Relaxed structures: Pm-3m RbCaF3(100) on R-3m SnSb2Te4(0001)

5 cells of RbCaF3(100) on 6 of SnSb2Te4(0001), with [010] along [1-210]; the film is strained by +1.5% and −2.4% in the plane and +0.4% along its normal. The learned potential PET-MAD placed the film on the substrate, for up to three pairs of terminations. DFT then relaxed up to 6 Å on each side of the interface, with the rest of the substrate held and the rest of the film rigid, and the same atoms of each slab alone.

The interface (25 Ca, 75 F, 25 Rb, 24 Sb, 12 Sn and 48 Te atoms), relaxed in r2SCAN+rVV10:
209
Lattice="4.3329 0 0 0 22.5146 0 0 0 61.44" pbc="T T F"
Te 2.168 1.255 6.553
Te 0.002 5.007 6.553
Te 2.168 8.76 6.553
Te 0.002 12.512 6.553
Te 2.168 16.265 6.553
Te 0.002 20.017 6.553
Sb 0.004 0.007 8.218
Sb 2.171 3.759 8.218
Sb 0.004 7.511 8.218
Sb 2.171 11.264 8.218
Sb 0.004 15.016 8.218
Sb 2.171 18.769 8.218
Te 4.331 2.504 10.201
Te 2.165 6.256 10.201
Te 4.331 10.009 10.201
Te 2.165 13.761 10.201
Te 4.331 17.514 10.201
Te 2.165 21.266 10.201
Sn 2.167 1.251 12.075
Sn 0 5.003 12.075
Sn 2.167 8.756 12.075
Sn 0 12.508 12.075
Sn 2.167 16.261 12.075
Sn 0 20.013 12.075
Te 0 0 13.955
Te 2.167 3.752 13.955
Te 0 7.505 13.955
Te 2.167 11.257 13.955
Te 0 15.01 13.955
Te 2.167 18.762 13.955
Sb 0 2.502 15.93
Sb 2.167 6.254 15.93
Sb 0 10.007 15.93
Sb 2.167 13.759 15.93
Sb 0 17.511 15.93
Sb 2.167 21.264 15.93
Te 2.167 1.251 17.588
Te 0 5.003 17.588
Te 2.167 8.756 17.588
Te 0 12.508 17.588
Te 2.167 16.261 17.588
Te 0 20.013 17.588
Te 0 0 20.664
Te 2.167 3.752 20.664
Te 0 7.505 20.664
Te 2.167 11.257 20.664
Te 0 15.01 20.664
Te 2.167 18.762 20.664
Sb 0 2.502 22.322
Sb 2.167 6.254 22.322
Sb 0 10.007 22.322
Sb 2.167 13.759 22.322
Sb 0 17.511 22.322
Sb 2.167 21.264 22.322
Te 2.167 1.251 24.297
Te 0 5.003 24.297
Te 2.167 8.756 24.297
Te 0 12.508 24.297
Te 2.167 16.261 24.297
Te 0 20.013 24.297
Sn 0 0 26.178
Sn 2.167 3.752 26.178
Sn 0 7.505 26.178
Sn 2.167 11.257 26.178
Sn 0 15.01 26.178
Sn 2.167 18.762 26.178
Te 4.317 2.49 28.073
Te 2.171 6.254 28.072
Te 4.328 10.005 28.071
Te 2.165 13.752 28.069
Te 0.001 17.491 28.077
Te 2.174 21.244 28.073
Sb 2.233 1.252 30.017
Sb 4.262 5.035 30.014
Sb 2.213 8.796 30.026
Sb 4.321 12.556 30.065
Sb 2.18 16.272 30.076
Sb 4.277 20.015 30.053
Te 2.164 3.739 31.65
Te 4.329 7.492 31.684
Te 2.158 11.256 31.713
Te 2.163 18.757 31.729
Te 4.317 22.504 31.695
Te 0.013 15.002 31.761
F 0.903 17.164 34.627
F 0.903 12.711 34.75
Ca 3.083 3.674 34.929
F 0.926 8.219 34.94
Ca 3.09 8.178 34.923
Ca 3.071 12.683 34.906
Ca 3.071 17.183 34.896
F 0.929 21.631 34.882
Ca 3.092 21.683 34.92
F 3.082 1.417 34.979
F 0.914 3.666 34.953
F 3.082 5.929 34.968
F 3.09 10.434 35.03
F 3.059 14.935 35.042
F 3.09 19.428 35.065
Rb 0.916 1.443 37.06
F 3.078 3.675 37.093
Rb 0.916 5.927 37.06
F 3.09 8.163 37.089
Rb 0.916 10.408 37.058
F 3.073 12.688 37.076
Rb 0.906 14.914 37.065
F 3.074 17.171 37.069
Rb 0.914 19.47 37.071
F 3.093 21.703 37.087
F 3.081 1.424 39.301
F 0.915 3.676 39.301
Ca 3.081 3.676 39.301
F 3.081 5.927 39.301
F 0.915 8.179 39.301
Ca 3.081 8.179 39.301
F 3.081 10.43 39.301
F 0.915 12.681 39.301
Ca 3.081 12.681 39.301
F 3.081 14.933 39.301
F 0.915 17.184 39.301
Ca 3.081 17.184 39.301
F 3.081 19.436 39.301
F 0.915 21.687 39.301
Ca 3.081 21.687 39.301
Rb 0.915 1.424 41.529
F 3.081 3.676 41.529
Rb 0.915 5.927 41.529
F 3.081 8.179 41.529
Rb 0.915 10.43 41.529
F 3.081 12.681 41.529
Rb 0.915 14.933 41.529
F 3.081 17.184 41.529
Rb 0.915 19.436 41.529
F 3.081 21.687 41.529
F 3.081 1.424 43.756
F 0.915 3.676 43.756
Ca 3.081 3.676 43.756
F 3.081 5.927 43.756
F 0.915 8.179 43.756
Ca 3.081 8.179 43.756
F 3.081 10.43 43.756
F 0.915 12.681 43.756
Ca 3.081 12.681 43.756
F 3.081 14.933 43.756
F 0.915 17.184 43.756
Ca 3.081 17.184 43.756
F 3.081 19.436 43.756
F 0.915 21.687 43.756
Ca 3.081 21.687 43.756
Rb 0.915 1.424 45.983
F 3.081 3.676 45.983
Rb 0.915 5.927 45.983
F 3.081 8.179 45.983
Rb 0.915 10.43 45.983
F 3.081 12.681 45.983
Rb 0.915 14.933 45.983
F 3.081 17.184 45.983
Rb 0.915 19.436 45.983
F 3.081 21.687 45.983
F 3.081 1.424 48.211
F 0.915 3.676 48.211
Ca 3.081 3.676 48.211
F 3.081 5.927 48.211
F 0.915 8.179 48.211
Ca 3.081 8.179 48.211
F 3.081 10.43 48.211
F 0.915 12.681 48.211
Ca 3.081 12.681 48.211
F 3.081 14.933 48.211
F 0.915 17.184 48.211
Ca 3.081 17.184 48.211
F 3.081 19.436 48.211
F 0.915 21.687 48.211
Ca 3.081 21.687 48.211
Rb 0.908 1.42 50.4
F 3.079 3.679 50.429
Rb 0.908 5.923 50.4
F 3.079 8.182 50.429
Rb 0.908 10.426 50.4
F 3.079 12.685 50.429
Rb 0.908 14.929 50.4
F 3.079 17.188 50.429
Rb 0.908 19.432 50.4
F 3.079 21.691 50.429
F 3.078 1.423 52.634
F 0.91 3.665 52.625
F 3.078 5.926 52.634
F 0.91 8.168 52.625
F 3.078 10.429 52.634
F 0.91 12.671 52.625
F 3.078 14.931 52.634
F 0.91 17.174 52.625
F 3.078 19.434 52.634
F 0.91 21.677 52.625
Ca 3.075 3.673 52.664
Ca 3.075 8.176 52.664
Ca 3.075 12.679 52.664
Ca 3.075 17.182 52.664
Ca 3.075 21.685 52.664
Rb 0.912 1.423 54.662
Rb 0.912 5.925 54.662
Rb 0.912 10.428 54.662
Rb 0.912 14.931 54.662
Rb 0.912 19.434 54.662
F 3.078 3.679 54.872
F 3.078 8.181 54.872
F 3.078 12.684 54.872
F 3.078 17.187 54.872
F 3.078 21.69 54.872

The strained slab of Pm-3m RbCaF3(100) alone (25 Ca, 75 F and 25 Rb atoms), relaxed in r2SCAN+rVV10:
125
Lattice="4.3329 0 0 0 22.5146 0 0 0 33.6" pbc="T T F"
F 0.914 3.672 6.768
F 0.912 8.178 6.771
F 0.916 12.679 6.767
F 0.915 17.183 6.765
F 0.911 21.686 6.765
Ca 3.081 3.675 6.902
Ca 3.079 8.178 6.902
Ca 3.083 12.682 6.903
Ca 3.081 17.184 6.904
Ca 3.078 21.687 6.902
F 3.079 1.424 7.023
F 3.079 5.927 7.018
F 3.081 10.429 7.021
F 3.082 14.932 7.026
F 3.079 19.436 7.023
Rb 0.911 1.431 9.049
Rb 0.915 10.431 9.047
F 3.084 3.677 9.069
Rb 0.913 5.932 9.051
F 3.077 8.176 9.069
F 3.085 12.678 9.069
Rb 0.916 14.933 9.054
F 3.083 17.185 9.07
Rb 0.912 19.444 9.051
F 3.078 21.686 9.069
F 3.083 1.425 11.292
F 0.916 3.676 11.292
Ca 3.083 3.676 11.292
F 3.083 5.928 11.292
F 0.916 8.179 11.292
Ca 3.083 8.179 11.292
F 3.083 10.431 11.292
F 0.916 12.682 11.292
Ca 3.083 12.682 11.292
F 3.083 14.934 11.292
F 0.916 17.185 11.292
Ca 3.083 17.185 11.292
F 3.083 19.437 11.292
F 0.916 21.688 11.292
Ca 3.083 21.688 11.292
Rb 0.916 1.425 13.519
F 3.083 3.676 13.519
Rb 0.916 5.928 13.519
F 3.083 8.179 13.519
Rb 0.916 10.431 13.519
F 3.083 12.682 13.519
Rb 0.916 14.934 13.519
F 3.083 17.185 13.519
Rb 0.916 19.437 13.519
F 3.083 21.688 13.519
F 3.083 1.425 15.746
F 0.916 3.676 15.746
Ca 3.083 3.676 15.746
F 3.083 5.928 15.746
F 0.916 8.179 15.746
Ca 3.083 8.179 15.746
F 3.083 10.431 15.746
F 0.916 12.682 15.746
Ca 3.083 12.682 15.746
F 3.083 14.934 15.746
F 0.916 17.185 15.746
Ca 3.083 17.185 15.746
F 3.083 19.437 15.746
F 0.916 21.688 15.746
Ca 3.083 21.688 15.746
Rb 0.916 1.425 17.974
F 3.083 3.676 17.974
Rb 0.916 5.928 17.974
F 3.083 8.179 17.974
Rb 0.916 10.431 17.974
F 3.083 12.682 17.974
Rb 0.916 14.934 17.974
F 3.083 17.185 17.974
Rb 0.916 19.437 17.974
F 3.083 21.688 17.974
F 3.083 1.425 20.201
F 0.916 3.676 20.201
Ca 3.083 3.676 20.201
F 3.083 5.928 20.201
F 0.916 8.179 20.201
Ca 3.083 8.179 20.201
F 3.083 10.431 20.201
F 0.916 12.682 20.201
Ca 3.083 12.682 20.201
F 3.083 14.934 20.201
F 0.916 17.185 20.201
Ca 3.083 17.185 20.201
F 3.083 19.437 20.201
F 0.916 21.688 20.201
Ca 3.083 21.688 20.201
Rb 0.91 1.421 22.39
F 3.081 3.68 22.42
Rb 0.91 5.924 22.39
F 3.081 8.182 22.42
Rb 0.91 10.427 22.39
F 3.081 12.685 22.42
Rb 0.91 14.93 22.39
F 3.081 17.188 22.42
Rb 0.91 19.433 22.39
F 3.081 21.691 22.42
F 3.079 1.423 24.625
F 0.912 3.666 24.615
F 3.079 5.926 24.625
F 0.912 8.169 24.615
F 3.079 10.429 24.625
F 0.912 12.672 24.615
F 3.079 14.932 24.625
F 0.912 17.175 24.615
F 3.079 19.435 24.625
F 0.912 21.678 24.615
Ca 3.077 3.674 24.655
Ca 3.077 8.177 24.655
Ca 3.077 12.68 24.655
Ca 3.077 17.183 24.655
Ca 3.077 21.686 24.655
Rb 0.913 1.423 26.653
Rb 0.913 5.926 26.653
Rb 0.913 10.429 26.653
Rb 0.913 14.932 26.653
Rb 0.913 19.435 26.653
F 3.08 3.679 26.862
F 3.08 8.182 26.862
F 3.08 12.685 26.862
F 3.08 17.188 26.862
F 3.08 21.691 26.862

The interface (25 Ca, 75 F, 25 Rb, 24 Sb, 12 Sn and 48 Te atoms), relaxed in r2SCAN+rVV10:
209
Lattice="4.3329 0 0 0 22.5146 0 0 0 61.44" pbc="T T F"
Te 2.168 1.255 6.503
Te 0.002 5.007 6.503
Te 2.168 8.76 6.503
Te 0.002 12.512 6.503
Te 2.168 16.265 6.503
Te 0.002 20.017 6.503
Sb 0.004 0.007 8.168
Sb 2.171 3.759 8.168
Sb 0.004 7.511 8.168
Sb 2.171 11.264 8.168
Sb 0.004 15.016 8.168
Sb 2.171 18.769 8.168
Te 4.331 2.504 10.151
Te 2.165 6.256 10.151
Te 4.331 10.009 10.151
Te 2.165 13.761 10.151
Te 4.331 17.514 10.151
Te 2.165 21.266 10.151
Sn 2.167 1.251 12.024
Sn 0 5.003 12.024
Sn 2.167 8.756 12.024
Sn 0 12.508 12.024
Sn 2.167 16.261 12.024
Sn 0 20.013 12.024
Te 0 0 13.905
Te 2.167 3.752 13.905
Te 0 7.505 13.905
Te 2.167 11.257 13.905
Te 0 15.01 13.905
Te 2.167 18.762 13.905
Sb 0 2.502 15.88
Sb 2.167 6.254 15.88
Sb 0 10.007 15.88
Sb 2.167 13.759 15.88
Sb 0 17.511 15.88
Sb 2.167 21.264 15.88
Te 2.167 1.251 17.538
Te 0 5.003 17.538
Te 2.167 8.756 17.538
Te 0 12.508 17.538
Te 2.167 16.261 17.538
Te 0 20.013 17.538
Te 0 0 20.614
Te 2.167 3.752 20.614
Te 0 7.505 20.614
Te 2.167 11.257 20.614
Te 0 15.01 20.614
Te 2.167 18.762 20.614
Sb 0 2.502 22.272
Sb 2.167 6.254 22.272
Sb 0 10.007 22.272
Sb 2.167 13.759 22.272
Sb 0 17.511 22.272
Sb 2.167 21.264 22.272
Te 2.167 1.251 24.247
Te 0 5.003 24.247
Te 2.167 8.756 24.247
Te 0 12.508 24.247
Te 2.167 16.261 24.247
Te 0 20.013 24.247
Sn 0 0 26.128
Sn 2.167 3.752 26.128
Sn 0 7.505 26.128
Sn 2.167 11.257 26.128
Sn 0 15.01 26.128
Sn 2.167 18.762 26.128
Te 4.328 2.5 28.025
Te 2.164 6.248 28.024
Te 0.016 9.994 28.018
Te 2.158 13.744 28.02
Te 4.329 17.498 28.023
Te 2.171 21.26 28.017
Sb 2.123 1.268 29.981
Sb 0.052 5.03 30.005
Sb 2.121 8.773 30.006
Sb 0.026 12.525 30.004
Sb 2.135 16.262 29.974
Sb 0.028 20.031 29.963
Te 2.195 18.752 31.604
Te 4.304 22.489 31.636
Te 2.18 3.729 31.657
Te 0.018 7.503 31.692
Te 2.161 11.266 31.676
Te 4.313 15.005 31.655
F 3.516 2.709 34.822
F 3.359 7.219 34.824
F 3.522 11.795 34.815
F 3.432 16.286 34.829
F 3.434 20.764 34.83
Rb 1.271 9.506 35.04
Rb 1.355 13.986 35.047
Rb 1.392 0.535 35.054
Rb 1.226 5.051 35.06
Rb 1.225 18.507 35.117
Ca 3.475 2.759 37.024
Ca 3.422 7.261 37.031
F 3.446 9.509 37.024
Ca 3.477 11.76 37.022
Ca 3.453 16.259 37.03
Ca 3.457 20.773 37.029
F 3.474 0.51 37.093
F 1.309 2.781 37.086
F 3.442 5.012 37.063
F 1.255 7.273 37.072
F 1.31 11.736 37.07
F 3.469 14.007 37.072
F 1.286 16.236 37.091
F 3.444 18.514 37.097
F 1.29 20.767 37.102
Rb 1.299 0.504 39.288
F 3.471 2.775 39.259
Rb 1.289 4.996 39.294
F 3.433 7.274 39.258
Rb 1.291 9.518 39.294
F 3.47 11.744 39.255
Rb 1.301 14.025 39.289
F 3.452 16.255 39.261
Rb 1.297 18.529 39.301
F 3.454 20.768 39.262
F 3.459 0.507 41.474
F 1.292 2.759 41.474
Ca 3.459 2.759 41.474
F 3.459 5.01 41.474
F 1.292 7.262 41.474
Ca 3.459 7.262 41.474
F 3.459 9.513 41.474
F 1.292 11.765 41.474
Ca 3.459 11.765 41.474
F 3.459 14.016 41.474
F 1.292 16.268 41.474
Ca 3.459 16.268 41.474
F 3.459 18.519 41.474
F 1.292 20.771 41.474
Ca 3.459 20.771 41.474
Rb 1.292 0.507 43.701
F 3.459 2.759 43.701
Rb 1.292 5.01 43.701
F 3.459 7.262 43.701
Rb 1.292 9.513 43.701
F 3.459 11.765 43.701
Rb 1.292 14.016 43.701
F 3.459 16.268 43.701
Rb 1.292 18.519 43.701
F 3.459 20.771 43.701
F 3.459 0.507 45.928
F 1.292 2.759 45.928
Ca 3.459 2.759 45.928
F 3.459 5.01 45.928
F 1.292 7.262 45.928
Ca 3.459 7.262 45.928
F 3.459 9.513 45.928
F 1.292 11.765 45.928
Ca 3.459 11.765 45.928
F 3.459 14.016 45.928
F 1.292 16.268 45.928
Ca 3.459 16.268 45.928
F 3.459 18.519 45.928
F 1.292 20.771 45.928
Ca 3.459 20.771 45.928
Rb 1.292 0.507 48.156
F 3.459 2.759 48.156
Rb 1.292 5.01 48.156
F 3.459 7.262 48.156
Rb 1.292 9.513 48.156
F 3.459 11.765 48.156
Rb 1.292 14.016 48.156
F 3.459 16.268 48.156
Rb 1.292 18.519 48.156
F 3.459 20.771 48.156
F 3.459 0.507 50.383
F 1.292 2.759 50.383
Ca 3.459 2.759 50.383
F 3.459 5.01 50.383
F 1.292 7.262 50.383
Ca 3.459 7.262 50.383
F 3.459 9.513 50.383
F 1.292 11.765 50.383
Ca 3.459 11.765 50.383
F 3.459 14.016 50.383
F 1.292 16.268 50.383
Ca 3.459 16.268 50.383
F 3.459 18.519 50.383
F 1.292 20.771 50.383
Ca 3.459 20.771 50.383
Rb 1.289 0.508 52.632
F 3.46 2.758 52.611
Rb 1.289 5.011 52.632
F 3.46 7.261 52.611
Rb 1.289 9.514 52.632
F 3.46 11.764 52.611
Rb 1.289 14.017 52.632
F 3.46 16.267 52.611
Rb 1.289 18.52 52.632
F 3.46 20.77 52.611
F 3.45 0.507 54.673
F 3.45 5.01 54.673
F 3.45 9.513 54.673
F 3.45 14.016 54.673
F 3.45 18.519 54.673
Ca 3.454 2.759 54.774
Ca 3.454 7.262 54.774
Ca 3.454 11.765 54.774
Ca 3.454 16.268 54.774
Ca 3.454 20.771 54.774
F 1.288 2.756 54.924
F 1.288 7.258 54.924
F 1.288 11.761 54.924
F 1.288 16.264 54.924
F 1.288 20.767 54.924

The strained slab of Pm-3m RbCaF3(100) alone (25 Ca, 75 F and 25 Rb atoms), relaxed in r2SCAN+rVV10:
125
Lattice="4.3329 0 0 0 22.5146 0 0 0 33.6" pbc="T T F"
F 3.46 2.763 6.756
F 3.46 7.266 6.756
F 3.46 11.769 6.756
F 3.46 16.272 6.756
F 3.46 20.775 6.756
Rb 1.294 0.507 6.959
Rb 1.294 5.01 6.959
Rb 1.294 9.513 6.959
Rb 1.294 14.016 6.959
Rb 1.294 18.519 6.959
F 3.46 0.508 8.991
F 1.294 2.755 9.003
Ca 3.461 2.76 8.954
F 3.46 5.011 8.991
F 1.294 7.258 9.003
Ca 3.461 7.263 8.954
F 3.46 9.514 8.991
F 1.294 11.761 9.003
Ca 3.461 11.766 8.954
F 3.46 14.017 8.991
F 1.294 16.264 9.003
Ca 3.461 16.269 8.954
F 3.46 18.52 8.991
F 1.294 20.767 9.003
Ca 3.461 20.772 8.954
Rb 1.295 0.511 11.218
F 3.461 2.761 11.189
Rb 1.295 5.014 11.218
F 3.461 7.264 11.189
Rb 1.295 9.517 11.218
F 3.461 11.767 11.189
Rb 1.295 14.02 11.218
F 3.461 16.27 11.189
Rb 1.295 18.523 11.218
F 3.461 20.773 11.189
F 3.463 0.51 13.405
F 1.296 2.762 13.405
Ca 3.463 2.762 13.405
F 3.463 5.013 13.405
F 1.296 7.265 13.405
Ca 3.463 7.265 13.405
F 3.463 9.516 13.405
F 1.296 11.768 13.405
Ca 3.463 11.768 13.405
F 3.463 14.019 13.405
F 1.296 16.271 13.405
Ca 3.463 16.271 13.405
F 3.463 18.522 13.405
F 1.296 20.773 13.405
Ca 3.463 20.773 13.405
Rb 1.296 0.51 15.633
F 3.463 2.762 15.633
Rb 1.296 5.013 15.633
F 3.463 7.265 15.633
Rb 1.296 9.516 15.633
F 3.463 11.768 15.633
Rb 1.296 14.019 15.633
F 3.463 16.271 15.633
Rb 1.296 18.522 15.633
F 3.463 20.773 15.633
F 3.463 0.51 17.86
F 1.296 2.762 17.86
Ca 3.463 2.762 17.86
F 3.463 5.013 17.86
F 1.296 7.265 17.86
Ca 3.463 7.265 17.86
F 3.463 9.516 17.86
F 1.296 11.768 17.86
Ca 3.463 11.768 17.86
F 3.463 14.019 17.86
F 1.296 16.271 17.86
Ca 3.463 16.271 17.86
F 3.463 18.522 17.86
F 1.296 20.773 17.86
Ca 3.463 20.773 17.86
Rb 1.296 0.51 20.088
F 3.463 2.762 20.088
Rb 1.296 5.013 20.088
F 3.463 7.265 20.088
Rb 1.296 9.516 20.088
F 3.463 11.768 20.088
Rb 1.296 14.019 20.088
F 3.463 16.271 20.088
Rb 1.296 18.522 20.088
F 3.463 20.773 20.088
F 3.463 0.51 22.315
F 1.296 2.762 22.315
Ca 3.463 2.762 22.315
F 3.463 5.013 22.315
F 1.296 7.265 22.315
Ca 3.463 7.265 22.315
F 3.463 9.516 22.315
F 1.296 11.768 22.315
Ca 3.463 11.768 22.315
F 3.463 14.019 22.315
F 1.296 16.271 22.315
Ca 3.463 16.271 22.315
F 3.463 18.522 22.315
F 1.296 20.773 22.315
Ca 3.463 20.773 22.315
F 3.464 2.761 24.543
F 3.464 7.264 24.543
F 3.464 11.767 24.543
F 3.464 16.27 24.543
F 3.464 20.773 24.543
Rb 1.294 0.511 24.563
Rb 1.294 5.014 24.563
Rb 1.294 9.517 24.563
Rb 1.294 14.02 24.563
Rb 1.294 18.523 24.563
F 3.454 0.51 26.605
F 3.454 5.013 26.605
F 3.454 9.516 26.605
F 3.454 14.019 26.605
F 3.454 18.522 26.605
Ca 3.458 2.762 26.706
Ca 3.458 7.265 26.706
Ca 3.458 11.768 26.706
Ca 3.458 16.271 26.706
Ca 3.458 20.774 26.706
F 1.292 2.759 26.856
F 1.292 7.261 26.856
F 1.292 11.764 26.856
F 1.292 16.267 26.856
F 1.292 20.77 26.856
